Relaxed structures: P63/mmc MoS2(0001) on Pm-3m SrTiO3(100)

5 cells of MoS2(0001) on 3 of SrTiO3(100), with [1-100] along [011]; the film is strained by +4.3% and +0.4% in the plane and −0.6% along its normal. The learned potential PET-MAD placed the film on the substrate, for up to three pairs of terminations. DFT then relaxed up to 6 Å on each side of the interface, with the rest of the substrate held and the rest of the film rigid, and the same atoms of each slab alone.

The interface (20 Mo, 45 O, 40 S, 15 Sr and 15 Ti atoms), relaxed in r2SCAN+rVV10:
135
Lattice="3.902 3.902 0 -7.804 3.902 0 0 0 56" pbc="T T F"
O -3.856 1.979 7.068
O 0.046 1.979 7.068
O -5.815 3.936 7.062
O -1.913 3.936 7.062
O 1.989 3.936 7.062
O -3.856 5.881 7.068
Ti -2.012 1.905 7.156
Ti 1.89 1.905 7.156
Ti -2.012 5.807 7.156
Sr -3.937 3.886 8.896
Sr -0.035 3.886 8.896
Sr 3.867 3.886 8.896
O -1.932 1.957 8.996
O -5.834 5.859 8.996
O -1.932 5.859 8.996
O -3.88 1.952 10.947
O 0.022 1.952 10.947
O -5.825 3.902 10.947
O -1.923 3.902 10.947
O 1.979 3.902 10.947
O -3.88 5.854 10.947
Ti -1.994 1.948 10.964
Ti 1.908 1.948 10.964
Ti -1.994 5.85 10.964
Sr 0 0 12.886
O -1.951 1.951 12.886
O 1.951 1.951 12.886
Sr -3.902 3.902 12.886
Sr 0 3.902 12.886
O -1.951 5.853 12.886
O -3.902 1.951 14.837
Ti -1.951 1.951 14.837
O 0 1.951 14.837
Ti 1.951 1.951 14.837
O -5.853 3.902 14.837
O -1.951 3.902 14.837
O 1.951 3.902 14.837
O -3.902 5.853 14.837
Ti -1.951 5.853 14.837
Sr 0 0 16.788
O -1.951 1.951 16.788
O 1.951 1.951 16.788
Sr -3.902 3.902 16.788
Sr 0 3.902 16.788
O -1.951 5.853 16.788
O -3.902 1.951 18.739
Ti -1.951 1.951 18.739
O 0 1.951 18.739
Ti 1.951 1.951 18.739
O -5.853 3.902 18.739
O -1.951 3.902 18.739
O 1.951 3.902 18.739
O -3.902 5.853 18.739
Ti -1.951 5.853 18.739
Sr -0.001 0 20.653
O -1.952 1.95 20.672
O 1.95 1.95 20.672
Sr -3.902 3.903 20.653
Sr -0.001 3.902 20.653
O -1.945 5.859 20.672
O -3.9 1.955 22.649
O 0.003 1.95 22.639
O -5.849 3.904 22.649
O -1.946 3.904 22.625
O 1.951 3.905 22.639
O -3.9 5.858 22.626
Ti -1.952 1.952 22.691
Ti 1.95 1.952 22.691
Ti -1.952 5.854 22.69
Sr -3.892 3.915 24.411
Sr -0.009 3.9 24.411
Sr 3.897 3.897 24.411
O -1.937 1.969 24.584
O -1.97 5.832 24.586
O -5.836 5.865 24.584
S 0.61 1.421 27.461
S -4.841 2.983 27.464
S -1.717 3.756 27.459
S 1.402 4.532 27.461
S -4.067 6.107 27.459
Mo -1.197 1.944 28.993
Mo 1.925 2.724 28.993
Mo -6.657 3.51 28.993
Mo -3.53 4.293 28.994
Mo -0.411 5.068 28.993
S 0.616 1.417 30.526
S -4.841 2.982 30.522
S -1.721 3.761 30.524
S 1.398 4.538 30.526
S -4.062 6.103 30.524
S -1.166 1.976 33.621
S 1.955 2.756 33.621
S -6.629 3.537 33.621
S -3.507 4.317 33.621
S -0.386 5.098 33.621
Mo 0.647 1.448 35.158
Mo -4.815 3.009 35.158
Mo -1.694 3.789 35.158
Mo 1.428 4.569 35.158
Mo -4.035 6.13 35.158
S -1.167 1.975 36.696
S 1.954 2.756 36.696
S -6.63 3.536 36.696
S -3.508 4.316 36.696
S -0.387 5.097 36.696
S 0.649 1.449 39.781
S -4.814 3.01 39.781
S -1.692 3.79 39.781
S 1.43 4.57 39.781
S -4.033 6.131 39.781
Mo -1.164 1.977 41.317
Mo 1.958 2.757 41.317
Mo -6.627 3.538 41.317
Mo -3.505 4.318 41.317
Mo -0.384 5.099 41.317
S 0.65 1.449 42.853
S -4.813 3.009 42.853
S -1.691 3.79 42.853
S 1.431 4.57 42.853
S -4.032 6.131 42.853
S -1.173 1.977 45.901
S 1.949 2.757 45.901
S -6.636 3.538 45.901
S -3.514 4.318 45.901
S -0.392 5.099 45.901
Mo 0.64 1.447 47.438
Mo -4.822 3.007 47.438
Mo -1.701 3.788 47.438
Mo 1.421 4.568 47.438
Mo -4.042 6.129 47.438
S -1.173 1.975 48.975
S 1.949 2.755 48.975
S -6.635 3.536 48.975
S -3.514 4.316 48.975
S -0.392 5.097 48.975

The strained slab of P63/mmc MoS2(0001) alone (20 Mo and 40 S atoms), relaxed in r2SCAN+rVV10:
60
Lattice="3.902 3.902 0 -7.804 3.902 0 0 0 34.56" pbc="T T F"
S 0.624 1.434 6.532
S -4.839 2.995 6.532
S -1.717 3.775 6.532
S 1.405 4.555 6.532
S -4.058 6.116 6.532
Mo -1.189 1.962 8.063
Mo 1.933 2.743 8.062
Mo -6.652 3.523 8.062
Mo -3.53 4.303 8.062
Mo -0.408 5.084 8.062
S 0.624 1.433 9.594
S -4.839 2.994 9.594
S -1.717 3.775 9.594
S 1.404 4.555 9.594
S -4.058 6.116 9.594
S -1.191 1.961 12.664
S 1.931 2.742 12.664
S -6.654 3.522 12.664
S -3.532 4.302 12.664
S -0.411 5.083 12.664
Mo 0.623 1.433 14.2
Mo -4.84 2.994 14.2
Mo -1.718 3.774 14.2
Mo 1.403 4.555 14.2
Mo -4.059 6.116 14.2
S -1.192 1.96 15.738
S 1.93 2.741 15.738
S -6.654 3.521 15.738
S -3.533 4.302 15.738
S -0.411 5.082 15.738
S 0.625 1.434 18.824
S -4.838 2.995 18.824
S -1.717 3.775 18.824
S 1.405 4.556 18.824
S -4.058 6.116 18.824
Mo -1.189 1.962 20.36
Mo 1.933 2.743 20.36
Mo -6.651 3.523 20.36
Mo -3.53 4.303 20.36
Mo -0.408 5.084 20.36
S 0.626 1.434 21.896
S -4.837 2.995 21.896
S -1.716 3.775 21.896
S 1.406 4.556 21.896
S -4.057 6.116 21.896
S -1.197 1.962 24.943
S 1.924 2.743 24.943
S -6.66 3.523 24.943
S -3.539 4.303 24.943
S -0.417 5.084 24.943
Mo 0.616 1.432 26.48
Mo -4.847 2.993 26.48
Mo -1.725 3.773 26.48
Mo 1.396 4.553 26.48
Mo -4.067 6.114 26.48
S -1.197 1.96 28.017
S 1.924 2.741 28.017
S -6.66 3.521 28.017
S -3.538 4.301 28.017
S -0.417 5.082 28.017
